Relaxed structures: ScIn2P2As

Hydrostatic pressure was applied to ScIn2P2As. The atoms and the lattice relaxed at each pressure.

ScIn2P2As (P-6m2), at 1.5 GPa, relaxed in PBE+D3(BJ) (GPAW):
{"group": "P-6m2", "cell": {"a": 4.4, "c": 9.238}, "sites": [["As", "1d", "1/3", "2/3", 0.5], ["In", "2h", "1/3", "2/3", 0.198], ["P", "2g", 0, 0, 0.1987], ["Sc", "1b", 0, 0, 0.5]]}

ScIn2P2As (P-6m2), at 3 GPa, relaxed in PBE+D3(BJ) (GPAW):
{"group": "P-6m2", "cell": {"a": 4.374, "c": 9.052}, "sites": [["As", "1d", "1/3", "2/3", 0.5], ["In", "2h", "1/3", "2/3", 0.1929], ["P", "2g", 0, 0, 0.1956], ["Sc", "1b", 0, 0, 0.5]]}

ScIn2P2As (P-6m2), at 4.5 GPa, relaxed in PBE+D3(BJ) (GPAW):
{"group": "P-6m2", "cell": {"a": 4.35, "c": 8.907}, "sites": [["As", "1d", "1/3", "2/3", 0.5], ["In", "2h", "1/3", "2/3", 0.1892], ["P", "2g", 0, 0, 0.1934], ["Sc", "1b", 0, 0, 0.5]]}
